Relaxed crystal structures

Li5Ni2SbO8 (C2/m), relaxed in r2SCAN+U:
{"group": "C2/m", "cell": {"a": 10.097, "b": 5.837, "c": 5.885, "beta": 125.49}, "sites": [["Li", "2a", 0, 0, 0], ["Li", "4f", 0.25, 0.25, 0.5], ["Li", "2b", 0, 0.5, 0], ["Li", "2c", 0, 0, 0.5], ["Ni", "4e", 0.25, 0.25, 0], ["Sb", "2d", 0, 0.5, 0.5], ["O", "4i", 0.2504, 0, 0.7947], ["O", "4i", 0.2589, 0, 0.2732], ["O", "8j", 0.9862, 0.2601, 0.2477]]}

Li3Ni4O8 (R-3), relaxed in r2SCAN+U:
{"group": "R-3", "cell": {"a": 5.695, "c": 14.215}, "sites": [["Li", "9d", 0.5, 0, 0.5], ["Ni", "9e", 0.5, 0, 0], ["Ni", "3a", 0, 0, 0], ["O", "6c", 0, 0, 0.2648], ["O", "18f", 0.1812, 0.3129, 0.0725]]}

LiNiO2 (P2/c), relaxed in r2SCAN+U:
{"group": "P2/c", "cell": {"a": 4.979, "b": 5.793, "c": 4.924, "beta": 109.4}, "sites": [["Ni", "2e", 0, 0.1212, 0.25], ["Ni", "2e", 0, 0.621, 0.25], ["Li", "2f", 0.5, 0.3699, 0.25], ["Li", "2f", 0.5, 0.8728, 0.25], ["O", "4g", 0.7678, 0.1482, 0.5234], ["O", "4g", 0.7825, 0.6102, 0.4975]]}

LiNiO2 (P21/c), relaxed in r2SCAN+U:
{"group": "P2_1/n", "cell": {"a": 5.806, "b": 2.918, "c": 7.93, "beta": 89.03}, "sites": [["Ni", "4e", 0.1247, 0.7731, 0.8742], ["Li", "4e", 0.6306, 0.7387, 0.8755], ["O", "4e", 0.8881, 0.2238, 0.8864], ["O", "4e", 0.359, 0.3186, 0.8634]]}
